Relaxed structures from a DFT study of Zr in place of Hf at the 180° domain wall on (010) in polar orthorhombic (Pca21) HfO2

They can include metastable forms and reference structures, such as a clean host or a free molecule. Learned potentials proposed many of the starting structures, and made any amorphous part.

The defect with the wall at one place (Hf55O112Zr), relaxed in r2SCAN+rVV10:
168
Lattice="5.0433 5.2312 0 -5.0433 5.2312 0 -0.0003 0.0004 35.0607" pbc="T T T"
O -1.273 1.369 0.231
O -3.794 6.48 0.232
O 1.249 6.48 0.232
O -1.273 6.6 0.232
Hf 0.027 2.797 1.156
Hf -2.495 5.052 1.157
Hf 2.549 5.052 1.156
Hf 0.027 8.028 1.157
O -3.142 3.282 2.114
O 1.901 3.281 2.113
O -0.62 4.567 2.113
O -0.62 9.799 2.113
O -0.611 1.949 2.888
O -3.133 5.9 2.888
O 1.911 5.9 2.888
O -0.611 7.18 2.888
Hf 0.046 0.177 3.844
Hf 0.046 5.408 3.844
Hf -2.476 7.672 3.844
Hf 2.568 7.672 3.844
O -1.217 3.855 4.791
O -3.739 3.994 4.791
O 1.305 3.994 4.791
O -1.217 9.086 4.791
O 1.305 1.378 5.22
O -1.217 6.471 5.22
O 3.826 6.471 5.22
O 1.305 6.609 5.22
Hf 0.047 2.792 6.166
Hf -2.475 5.056 6.166
Hf 2.568 5.056 6.166
Hf 0.046 8.023 6.166
O -3.132 3.284 7.123
O 1.912 3.284 7.123
O -0.61 4.565 7.123
O -0.61 9.796 7.123
O -0.618 1.952 7.897
O -3.14 5.897 7.897
O 1.903 5.897 7.897
O -0.618 7.183 7.897
Hf 0.029 0.181 8.853
Hf 0.029 5.412 8.853
Hf -2.493 7.667 8.853
Hf 2.551 7.668 8.853
O 1.252 3.864 9.779
O -1.27 3.984 9.779
O 3.773 3.984 9.779
O 1.252 9.096 9.779
O 1.281 1.368 10.233
O -1.241 6.48 10.233
O 3.802 6.48 10.233
O 1.281 6.599 10.233
Hf -0.018 2.796 11.159
Hf -2.54 5.052 11.159
Hf 2.503 5.052 11.159
Hf -0.018 8.028 11.159
O -1.89 3.283 12.117
O 3.153 3.283 12.117
O 0.631 4.566 12.117
O 0.632 9.797 12.117
O 0.621 1.948 12.888
O -1.901 5.9 12.888
O 3.143 5.9 12.888
O 0.621 7.179 12.888
Hf -0.039 0.176 13.845
Hf -0.039 5.407 13.845
Hf -2.56 7.673 13.845
Hf 2.483 7.673 13.845
O 1.224 3.85 14.8
O -1.297 3.999 14.8
O 3.746 3.999 14.8
O 1.225 9.081 14.8
O -1.297 1.386 15.218
O -3.818 6.463 15.218
O 1.225 6.463 15.218
O -1.297 6.617 15.218
Hf -0.035 2.788 16.172
Hf -2.557 5.06 16.172
Hf 2.487 5.061 16.172
Hf -0.035 8.02 16.172
O -1.873 3.302 17.151
O 3.17 3.302 17.151
O 0.649 4.546 17.151
O 0.648 9.778 17.151
O 0.646 1.932 17.881
O -1.874 5.917 17.881
O 3.169 5.916 17.881
O 0.647 7.163 17.88
Hf -0.037 0.172 18.859
Hf -0.037 5.404 18.856
Hf -2.56 7.677 18.857
Hf 2.485 7.677 18.857
O 1.223 3.844 19.82
O -1.298 4.005 19.818
O 3.745 4.005 19.82
O 1.224 9.075 19.817
O -1.299 1.39 20.229
O -3.82 6.46 20.228
O 1.222 6.46 20.228
O -1.299 6.622 20.228
Hf -0.038 2.79 21.189
Hf -2.554 5.062 21.188
Hf 2.482 5.061 21.189
Hf -0.037 8.017 21.188
O -1.873 3.305 22.171
O 3.177 3.31 22.176
O 0.645 4.551 22.167
O 0.655 9.779 22.159
O 0.652 1.94 22.895
O -1.878 5.921 22.898
O 3.154 5.925 22.896
O 0.642 7.168 22.9
Zr -0.036 0.166 23.873
Hf -0.041 5.404 23.877
Hf -2.56 7.68 23.879
Hf 2.481 7.678 23.878
O 1.217 3.845 24.839
O -1.303 4.008 24.841
O 3.735 4.001 24.851
O 1.223 9.066 24.851
O 1.216 6.457 25.248
O -1.303 6.62 25.248
O -1.308 1.395 25.254
O -3.821 6.466 25.255
Hf -0.042 2.789 26.211
Hf -2.562 5.061 26.214
Hf 2.478 5.063 26.213
Hf -0.043 8.016 26.215
O -1.877 3.304 27.192
O 3.163 3.302 27.193
O 0.642 4.548 27.19
O 0.642 9.78 27.19
O 0.643 1.933 27.921
O -1.876 5.919 27.92
O 3.165 5.918 27.921
O 0.646 7.162 27.921
Hf -0.04 0.174 28.898
Hf -0.039 5.404 28.899
Hf -2.562 7.677 28.899
Hf 2.483 7.677 28.899
O 1.221 3.849 29.854
O -1.3 4.002 29.854
O 3.743 4.002 29.854
O 1.221 9.08 29.853
O -1.301 1.384 30.271
O -3.823 6.466 30.272
O 1.22 6.466 30.272
O -1.301 6.615 30.271
Hf -0.043 2.792 31.226
Hf -2.565 5.058 31.225
Hf 2.479 5.058 31.226
Hf -0.043 8.023 31.225
O -1.905 3.285 32.183
O 3.139 3.285 32.183
O 0.617 4.564 32.183
O 0.617 9.795 32.183
O 0.628 1.951 32.955
O -1.894 5.899 32.954
O 3.149 5.899 32.954
O 0.627 7.182 32.954
Hf -0.021 0.181 33.912
Hf -0.021 5.413 33.912
Hf -2.543 7.668 33.912
Hf 2.5 7.668 33.912
O -1.244 3.865 34.838
O -3.766 3.984 34.838
O 1.278 3.984 34.838
O -1.244 9.096 34.838

The defect with the wall at one place (Hf55O112Zr), relaxed in r2SCAN+rVV10:
168
Lattice="5.0433 5.2312 0 -5.0433 5.2312 0 -0.0003 0.0004 35.0607" pbc="T T T"
O 1.183 1.247 0.225
O 1.183 6.479 0.225
O -1.339 6.598 0.225
O 3.704 6.598 0.225
Hf -0.04 2.795 1.15
Hf -2.562 5.05 1.15
Hf 2.482 5.05 1.15
Hf -0.04 8.026 1.15
O 1.832 3.281 2.108
O -0.689 4.564 2.108
O 4.354 4.564 2.108
O 1.832 8.512 2.108
O -0.679 1.946 2.88
O -3.201 5.899 2.879
O 1.843 5.899 2.88
O -0.679 7.178 2.879
Hf -0.019 0.174 3.837
Hf -0.019 5.405 3.837
Hf -2.541 7.671 3.837
Hf 2.502 7.671 3.837
O -1.282 3.848 4.791
O -3.804 3.997 4.791
O 1.239 3.997 4.791
O -1.282 9.08 4.791
O 1.238 1.384 5.209
O -1.283 6.461 5.209
O 3.76 6.462 5.209
O 1.238 6.615 5.209
Hf -0.023 2.786 6.163
Hf -2.545 5.059 6.164
Hf 2.498 5.058 6.164
Hf -0.023 8.018 6.164
O 1.815 3.3 7.141
O -0.707 4.545 7.141
O 4.337 4.546 7.141
O 1.815 8.531 7.141
O -0.705 1.93 7.872
O -3.226 5.914 7.873
O 1.816 5.915 7.872
O -0.705 7.161 7.871
Hf -0.022 0.17 8.85
Hf -0.022 5.402 8.848
Hf -2.544 7.675 8.849
Hf 2.501 7.675 8.849
O -1.282 3.843 9.81
O -3.804 4.002 9.811
O 1.239 4.003 9.808
O -1.283 9.073 9.807
O 1.24 1.387 10.22
O -1.281 6.458 10.219
O 3.761 6.458 10.219
O 1.24 6.62 10.219
Hf -0.021 2.788 11.181
Hf -2.541 5.059 11.18
Hf 2.495 5.061 11.179
Hf -0.022 8.016 11.179
O 4.33 4.546 12.15
O 1.814 3.303 12.161
O -0.704 4.549 12.157
O 1.807 8.539 12.166
O -0.712 1.938 12.885
O -3.213 5.923 12.887
O 1.819 5.918 12.889
O -0.7 7.166 12.891
Zr -0.023 0.164 13.864
Hf -0.019 5.402 13.868
Hf -2.54 7.676 13.869
Hf 2.5 7.678 13.871
O -1.277 3.843 14.829
O -3.794 3.999 14.841
O 1.244 4.006 14.831
O -1.282 9.064 14.842
O 1.249 1.394 15.244
O -1.276 6.455 15.238
O 3.761 6.464 15.245
O 1.243 6.618 15.24
Hf -0.018 2.787 16.202
Hf -2.538 5.061 16.205
Hf 2.502 5.059 16.204
Hf -0.017 8.014 16.206
O 1.817 3.302 17.183
O -0.702 4.546 17.18
O 4.341 4.546 17.18
O 1.82 8.531 17.184
O -0.703 1.931 17.911
O -3.226 5.916 17.911
O 1.816 5.917 17.91
O -0.706 7.16 17.911
Hf -0.021 0.171 18.889
Hf -0.021 5.402 18.89
Hf -2.544 7.675 18.89
Hf 2.501 7.675 18.89
O -1.281 3.846 19.844
O -3.803 4 19.845
O 1.241 4 19.845
O -1.281 9.077 19.843
O 1.241 1.382 20.262
O -1.28 6.464 20.262
O 3.763 6.464 20.262
O 1.241 6.613 20.262
Hf -0.017 2.79 21.217
Hf -2.539 5.056 21.217
Hf 2.505 5.056 21.217
Hf -0.017 8.021 21.216
O 1.844 3.283 22.174
O -0.678 4.562 22.174
O 4.366 4.562 22.174
O 1.844 8.515 22.174
O -0.688 1.948 22.945
O -3.21 5.897 22.945
O 1.833 5.897 22.945
O -0.688 7.18 22.945
Hf -0.039 0.179 23.903
Hf -0.039 5.411 23.903
Hf -2.56 7.666 23.903
Hf 2.483 7.666 23.903
O 1.184 3.863 24.829
O -1.338 3.982 24.829
O 3.705 3.982 24.829
O 1.184 9.095 24.829
O 1.213 1.367 25.283
O -1.309 6.478 25.283
O 3.734 6.479 25.283
O 1.213 6.598 25.283
Hf -0.087 2.795 26.209
Hf -2.608 5.05 26.209
Hf 2.435 5.05 26.209
Hf -0.087 8.027 26.209
O -1.961 3.28 27.165
O 3.082 3.28 27.165
O 0.561 4.566 27.165
O 0.561 9.797 27.165
O 0.552 1.948 27.939
O -1.97 5.898 27.94
O 3.073 5.898 27.939
O 0.552 7.179 27.939
Hf -0.105 0.175 28.896
Hf -0.105 5.407 28.896
Hf -2.627 7.671 28.896
Hf 2.416 7.671 28.896
O 1.158 3.853 29.843
O -1.364 3.992 29.843
O 3.679 3.992 29.843
O 1.158 9.085 29.843
O 1.158 1.238 30.271
O 1.158 6.469 30.271
O -1.364 6.608 30.271
O 3.679 6.608 30.271
Hf -0.106 2.791 31.219
Hf -2.627 5.055 31.218
Hf 2.416 5.055 31.218
Hf -0.106 8.022 31.219
O -1.971 3.283 32.175
O 3.073 3.283 32.175
O 0.551 4.563 32.175
O 0.551 9.795 32.175
O 0.56 1.95 32.949
O -1.962 5.896 32.949
O 3.081 5.896 32.949
O 0.56 7.181 32.949
Hf -0.088 0.18 33.906
Hf -0.088 5.411 33.906
Hf -2.609 7.666 33.905
Hf 2.434 7.666 33.905
O -1.31 3.863 34.831
O -3.832 3.983 34.831
O 1.211 3.983 34.831
O -1.31 9.094 34.831

The defect with the wall at one place (Hf55O112Zr), relaxed in r2SCAN+rVV10:
168
Lattice="5.0433 5.2312 0 -5.0433 5.2312 0 -0.0003 0.0004 35.0607" pbc="T T T"
O -1.272 1.367 0.23
O -3.793 6.478 0.23
O 1.25 6.478 0.23
O -1.272 6.598 0.23
Hf 0.028 2.795 1.155
Hf 2.55 5.05 1.155
Hf -2.494 5.05 1.155
Hf 0.028 8.026 1.155
O -3.141 3.28 2.111
O 1.902 3.28 2.111
O -0.619 4.566 2.111
O -0.619 9.797 2.111
O -0.61 1.948 2.886
O -3.131 5.898 2.886
O 1.912 5.898 2.886
O -0.61 7.179 2.886
Hf 0.047 0.175 3.842
Hf 0.047 5.406 3.842
Hf -2.475 7.67 3.842
Hf 2.569 7.67 3.842
O -1.216 3.853 4.789
O -3.738 3.992 4.789
O 1.305 3.992 4.789
O -1.216 9.085 4.789
O 1.305 1.376 5.218
O -1.216 6.469 5.218
O 3.827 6.469 5.218
O 1.305 6.608 5.218
Hf 0.047 2.791 6.164
Hf -2.474 5.055 6.164
Hf 2.569 5.055 6.164
Hf 0.047 8.022 6.164
O -3.131 3.282 7.121
O 1.912 3.282 7.12
O -0.61 4.563 7.121
O -0.61 9.794 7.12
O -0.618 1.95 7.895
O -3.14 5.895 7.895
O 1.904 5.895 7.895
O -0.618 7.181 7.895
Hf 0.029 0.18 8.851
Hf 0.029 5.411 8.851
Hf -2.493 7.666 8.851
Hf 2.551 7.666 8.851
O 1.252 3.863 9.777
O -1.27 3.982 9.777
O 3.773 3.983 9.777
O 1.252 9.094 9.777
O 1.281 1.367 10.231
O -1.241 6.479 10.231
O 3.802 6.479 10.231
O 1.281 6.598 10.231
Hf -0.018 2.795 11.157
Hf -2.54 5.051 11.157
Hf 2.504 5.051 11.157
Hf -0.018 8.026 11.157
O -1.891 3.281 12.115
O 3.152 3.281 12.115
O 0.631 4.564 12.115
O 0.631 9.796 12.115
O 0.62 1.947 12.887
O -1.901 5.899 12.886
O 3.142 5.898 12.887
O 0.621 7.177 12.886
Hf -0.039 0.173 13.845
Hf -0.039 5.406 13.842
Hf -2.562 7.672 13.843
Hf 2.482 7.671 13.843
O 1.224 3.849 14.799
O -1.297 3.997 14.797
O 3.745 3.996 14.799
O 1.225 9.08 14.796
O -1.297 1.384 15.218
O -3.818 6.462 15.217
O 1.224 6.463 15.216
O -1.297 6.616 15.216
Hf -0.037 2.789 16.171
Hf -2.553 5.059 16.171
Hf 2.484 5.059 16.172
Hf -0.036 8.016 16.17
O 0.644 4.551 17.148
O 0.653 9.779 17.14
O -1.873 3.302 17.152
O 3.176 3.307 17.157
O 0.649 1.94 17.878
O -1.882 5.917 17.882
O 3.151 5.921 17.881
O 0.639 7.168 17.884
Zr -0.037 0.165 18.856
Hf -0.042 5.402 18.86
Hf -2.562 7.678 18.862
Hf 2.48 7.676 18.862
O 1.216 3.844 19.822
O -1.304 4.006 19.824
O 3.734 4 19.834
O 1.222 9.065 19.834
O -1.309 1.394 20.237
O -3.822 6.464 20.238
O 1.216 6.455 20.231
O -1.303 6.619 20.232
Hf -0.042 2.787 21.195
Hf -2.563 5.06 21.197
Hf 2.477 5.062 21.197
Hf -0.044 8.015 21.198
O -1.876 3.304 22.177
O 3.165 3.302 22.179
O 0.644 4.545 22.175
O 0.644 9.776 22.175
O 0.643 1.93 22.902
O -1.876 5.918 22.902
O 3.166 5.918 22.902
O 0.646 7.16 22.902
Hf -0.042 0.171 23.881
Hf -0.042 5.402 23.882
Hf -2.564 7.676 23.881
Hf 2.481 7.676 23.881
O 1.218 3.842 24.843
O -1.303 4.005 24.843
O 3.74 4.005 24.844
O 1.218 9.073 24.842
O -1.304 1.389 25.251
O -3.825 6.457 25.252
O 1.218 6.458 25.251
O -1.303 6.62 25.251
Hf -0.041 2.786 26.212
Hf -2.563 5.06 26.212
Hf 2.48 5.06 26.213
Hf -0.042 8.018 26.212
O -1.879 3.3 27.19
O 3.164 3.3 27.19
O 0.643 4.546 27.19
O 0.643 9.777 27.19
O 0.645 1.93 27.92
O -1.877 5.916 27.92
O 3.166 5.916 27.92
O 0.645 7.161 27.92
Hf -0.038 0.172 28.898
Hf -0.038 5.403 28.897
Hf -2.56 7.675 28.897
Hf 2.483 7.675 28.897
O 1.222 3.847 29.852
O -1.299 4 29.852
O 3.744 4 29.852
O 1.222 9.078 29.852
O -1.3 1.382 30.27
O -3.822 6.465 30.27
O 1.221 6.465 30.27
O -1.301 6.613 30.27
Hf -0.042 2.79 31.224
Hf -2.563 5.056 31.224
Hf 2.48 5.056 31.224
Hf -0.042 8.021 31.224
O -1.903 3.284 32.182
O 3.14 3.284 32.181
O 0.618 4.562 32.182
O 0.618 9.794 32.182
O 0.629 1.949 32.953
O -1.893 5.897 32.953
O 3.151 5.897 32.953
O 0.629 7.18 32.953
Hf -0.02 0.18 33.911
Hf -0.02 5.411 33.911
Hf -2.542 7.666 33.91
Hf 2.501 7.666 33.91
O -1.243 3.863 34.836
O -3.764 3.983 34.836
O 1.279 3.982 34.836
O -1.243 9.095 34.836

The defect with the wall at one place (Hf55O112Zr), relaxed in r2SCAN+rVV10:
168
Lattice="5.0433 5.2312 0 -5.0433 5.2312 0 -0.0003 0.0004 35.0607" pbc="T T T"
O -1.272 1.367 0.23
O -3.793 6.479 0.23
O 1.25 6.479 0.23
O -1.272 6.598 0.23
Hf 0.028 2.795 1.155
Hf -2.494 5.051 1.155
Hf 2.549 5.051 1.155
Hf 0.028 8.026 1.155
O -3.143 3.281 2.114
O 1.9 3.281 2.114
O -0.621 4.564 2.113
O -0.621 9.796 2.113
O -0.611 1.947 2.885
O -3.132 5.899 2.885
O 1.911 5.899 2.885
O -0.611 7.178 2.885
Hf 0.049 0.174 3.842
Hf 0.049 5.405 3.842
Hf -2.473 7.671 3.842
Hf 2.57 7.671 3.842
O -1.214 3.849 4.795
O -3.736 3.997 4.796
O 1.307 3.997 4.795
O -1.214 9.08 4.795
O 1.307 1.383 5.215
O -1.215 6.463 5.215
O 3.828 6.462 5.215
O 1.307 6.614 5.215
Hf 0.046 2.787 6.168
Hf -2.476 5.058 6.168
Hf 2.567 5.058 6.168
Hf 0.046 8.018 6.168
O -3.156 3.298 7.144
O 1.887 3.298 7.144
O -0.634 4.547 7.144
O -0.634 9.779 7.144
O -0.634 1.932 7.878
O -3.156 5.914 7.879
O 1.887 5.914 7.878
O -0.634 7.163 7.879
Hf 0.046 0.172 8.854
Hf 0.046 5.403 8.854
Hf -2.476 7.674 8.854
Hf 2.568 7.674 8.854
O -1.215 3.847 9.808
O -3.736 3.999 9.808
O 1.307 3.999 9.808
O -1.214 9.078 9.808
O 1.308 1.381 10.227
O -1.214 6.464 10.227
O 3.83 6.464 10.227
O 1.308 6.612 10.227
Hf 0.049 2.789 11.181
Hf -2.472 5.056 11.18
Hf 2.571 5.056 11.18
Hf 0.049 8.021 11.181
O -3.131 3.283 12.137
O 1.911 3.284 12.138
O -0.61 4.562 12.138
O -0.61 9.793 12.139
O -0.62 1.948 12.91
O -3.142 5.897 12.909
O 1.901 5.897 12.909
O -0.621 7.179 12.909
Hf 0.029 0.178 13.869
Hf 0.029 5.411 13.866
Hf -2.494 7.666 13.867
Hf 2.551 7.666 13.867
O 1.252 3.864 14.794
O -1.269 3.982 14.793
O 3.773 3.981 14.795
O 1.253 9.094 14.791
O 1.281 1.367 15.248
O -1.24 6.48 15.247
O 3.802 6.478 15.249
O 1.281 6.598 15.247
Hf -0.019 2.797 16.173
Hf -2.536 5.05 16.173
Hf 2.501 5.05 16.174
Hf -0.018 8.024 16.172
O -1.89 3.284 17.136
O 3.158 3.288 17.14
O 0.627 4.569 17.13
O 0.636 9.798 17.121
O 0.624 1.956 17.902
O -1.907 5.901 17.906
O 3.126 5.904 17.905
O 0.614 7.184 17.907
Zr -0.037 0.169 18.859
Hf -0.042 5.406 18.864
Hf -2.562 7.675 18.866
Hf 2.48 7.672 18.866
O 1.219 3.851 19.819
O -1.301 3.999 19.82
O 3.737 3.993 19.83
O 1.225 9.072 19.831
O -1.306 1.389 20.243
O -3.818 6.469 20.244
O 1.219 6.46 20.237
O -1.299 6.614 20.238
Hf -0.039 2.788 21.194
Hf -2.56 5.059 21.197
Hf 2.481 5.061 21.196
Hf -0.04 8.016 21.197
O -1.876 3.303 22.175
O 3.166 3.301 22.177
O 0.644 4.546 22.173
O 0.644 9.778 22.173
O 0.641 1.931 22.904
O -1.878 5.917 22.904
O 3.164 5.916 22.904
O 0.644 7.161 22.904
Hf -0.042 0.171 23.88
Hf -0.041 5.402 23.881
Hf -2.563 7.676 23.881
Hf 2.481 7.676 23.881
O 1.219 3.843 24.842
O -1.302 4.004 24.843
O 3.741 4.005 24.843
O 1.219 9.074 24.842
O -1.303 1.389 25.251
O -3.825 6.458 25.252
O 1.219 6.458 25.251
O -1.303 6.62 25.251
Hf -0.041 2.787 26.212
Hf -2.563 5.06 26.212
Hf 2.481 5.06 26.212
Hf -0.041 8.018 26.212
O -1.879 3.3 27.189
O 3.164 3.3 27.189
O 0.643 4.546 27.189
O 0.643 9.777 27.189
O 0.645 1.931 27.92
O -1.877 5.916 27.92
O 3.166 5.916 27.92
O 0.645 7.162 27.919
Hf -0.038 0.172 28.897
Hf -0.038 5.403 28.897
Hf -2.56 7.675 28.897
Hf 2.483 7.675 28.897
O 1.222 3.847 29.852
O -1.299 4 29.852
O 3.744 4 29.852
O 1.222 9.078 29.852
O -1.3 1.382 30.27
O -3.822 6.465 30.27
O 1.221 6.465 30.27
O -1.3 6.613 30.27
Hf -0.042 2.79 31.224
Hf -2.563 5.057 31.224
Hf 2.48 5.056 31.224
Hf -0.042 8.021 31.224
O -1.903 3.284 32.181
O 3.14 3.284 32.181
O 0.618 4.563 32.181
O 0.618 9.794 32.182
O 0.629 1.949 32.953
O -1.893 5.897 32.953
O 3.151 5.897 32.952
O 0.629 7.18 32.953
Hf -0.021 0.18 33.91
Hf -0.021 5.411 33.91
Hf -2.542 7.667 33.91
Hf 2.501 7.667 33.91
O -1.243 3.864 34.837
O -3.764 3.983 34.837
O 1.279 3.983 34.837
O -1.243 9.095 34.837

The defect with the wall at one place (Hf55O112Zr), relaxed in r2SCAN+rVV10:
168
Lattice="5.0433 5.2312 0 -5.0433 5.2312 0 -0.0003 0.0004 35.0607" pbc="T T T"
O 1.182 1.247 0.225
O 1.182 6.478 0.225
O -1.34 6.597 0.225
O 3.704 6.597 0.225
Hf -0.04 2.794 1.151
Hf -2.562 5.05 1.151
Hf 2.481 5.05 1.151
Hf -0.04 8.025 1.151
O 1.832 3.281 2.11
O -0.69 4.563 2.109
O 4.353 4.563 2.11
O 1.832 8.512 2.11
O -0.679 1.946 2.88
O -3.201 5.898 2.88
O 1.842 5.898 2.881
O -0.679 7.177 2.88
Hf -0.02 0.173 3.838
Hf -0.02 5.405 3.838
Hf -2.541 7.671 3.838
Hf 2.502 7.671 3.837
O -1.283 3.848 4.792
O -3.804 3.996 4.792
O 1.239 3.996 4.792
O -1.282 9.079 4.792
O 1.238 1.383 5.21
O -1.283 6.461 5.21
O 3.76 6.461 5.21
O 1.238 6.614 5.21
Hf -0.023 2.786 6.164
Hf -2.545 5.058 6.165
Hf 2.499 5.058 6.165
Hf -0.023 8.017 6.164
O 1.816 3.299 7.142
O -0.705 4.546 7.142
O 4.338 4.546 7.142
O 1.816 8.53 7.142
O -0.704 1.931 7.873
O -3.226 5.914 7.873
O 1.818 5.914 7.873
O -0.704 7.162 7.873
Hf -0.021 0.17 8.849
Hf -0.021 5.401 8.85
Hf -2.543 7.675 8.85
Hf 2.501 7.675 8.85
O -1.282 3.842 9.811
O -3.804 4.003 9.81
O 1.24 4.003 9.81
O -1.282 9.073 9.81
O 1.24 1.387 10.22
O -1.282 6.457 10.22
O 3.762 6.457 10.22
O 1.24 6.619 10.22
Hf -0.022 2.785 11.181
Hf -2.544 5.059 11.18
Hf 2.5 5.059 11.181
Hf -0.022 8.017 11.18
O 1.815 3.3 12.158
O -0.707 4.545 12.158
O 4.337 4.545 12.158
O 1.815 8.531 12.158
O -0.708 1.929 12.888
O -3.23 5.915 12.888
O 1.813 5.916 12.888
O -0.709 7.16 12.887
Hf -0.025 0.171 13.867
Hf -0.026 5.403 13.864
Hf -2.547 7.674 13.866
Hf 2.497 7.674 13.866
O -1.285 3.847 14.821
O -3.807 3.998 14.822
O 1.236 3.999 14.819
O -1.286 9.077 14.818
O 1.238 1.381 15.24
O -1.283 6.465 15.239
O 3.759 6.465 15.239
O 1.238 6.613 15.239
Hf -0.019 2.792 16.192
Hf -2.541 5.055 16.194
Hf 2.496 5.057 16.191
Hf -0.021 8.019 16.192
O -0.678 4.567 17.149
O 4.357 4.564 17.141
O 1.841 3.285 17.153
O 1.835 8.521 17.158
O -0.695 1.959 17.921
O -3.198 5.903 17.923
O 1.835 5.898 17.924
O -0.685 7.186 17.926
Zr -0.045 0.176 18.878
Hf -0.04 5.411 18.883
Hf -2.561 7.667 18.885
Hf 2.48 7.667 18.886
O 1.182 3.865 19.81
O -1.339 3.984 19.81
O 3.701 3.975 19.819
O 1.188 9.086 19.825
O 1.218 1.373 20.27
O -1.308 6.478 20.264
O 3.73 6.485 20.27
O 1.211 6.594 20.265
Hf -0.086 2.796 21.192
Hf -2.608 5.051 21.193
Hf 2.433 5.051 21.195
Hf -0.087 8.023 21.195
O -1.957 3.284 22.153
O 3.084 3.282 22.155
O 0.563 4.565 22.152
O 0.561 9.796 22.152
O 0.551 1.947 22.924
O -1.969 5.9 22.923
O 3.072 5.899 22.923
O 0.553 7.177 22.924
Hf -0.108 0.174 23.88
Hf -0.108 5.406 23.881
Hf -2.63 7.671 23.881
Hf 2.415 7.672 23.88
O 1.155 3.849 24.834
O -1.366 3.997 24.835
O 3.677 3.997 24.835
O 1.156 9.08 24.834
O 1.155 1.231 25.254
O 1.156 6.463 25.254
O -1.366 6.614 25.254
O 3.677 6.615 25.254
Hf -0.104 2.787 26.207
Hf -2.626 5.058 26.208
Hf 2.417 5.059 26.208
Hf -0.104 8.019 26.207
O -1.945 3.298 27.184
O 3.098 3.298 27.184
O 0.576 4.547 27.184
O 0.576 9.778 27.184
O 0.576 1.931 27.918
O -1.946 5.913 27.918
O 3.097 5.914 27.918
O 0.576 7.163 27.918
Hf -0.105 0.172 28.893
Hf -0.105 5.403 28.893
Hf -2.626 7.674 28.893
Hf 2.417 7.674 28.893
O 1.156 3.847 29.847
O -1.366 3.999 29.847
O 3.677 3.999 29.847
O 1.156 9.078 29.847
O 1.155 1.233 30.267
O 1.155 6.465 30.266
O -1.367 6.612 30.267
O 3.676 6.612 30.266
Hf -0.108 2.79 31.22
Hf -2.63 5.056 31.219
Hf 2.413 5.056 31.22
Hf -0.108 8.021 31.22
O -1.97 3.283 32.177
O 3.073 3.283 32.177
O 0.551 4.562 32.177
O 0.551 9.793 32.177
O 0.561 1.949 32.949
O -1.96 5.897 32.949
O 3.083 5.897 32.948
O 0.561 7.18 32.949
Hf -0.088 0.179 33.906
Hf -0.088 5.41 33.906
Hf -2.61 7.666 33.906
Hf 2.434 7.666 33.906
O -1.311 3.863 34.832
O -3.832 3.982 34.832
O 1.211 3.982 34.832
O -1.311 9.094 34.832
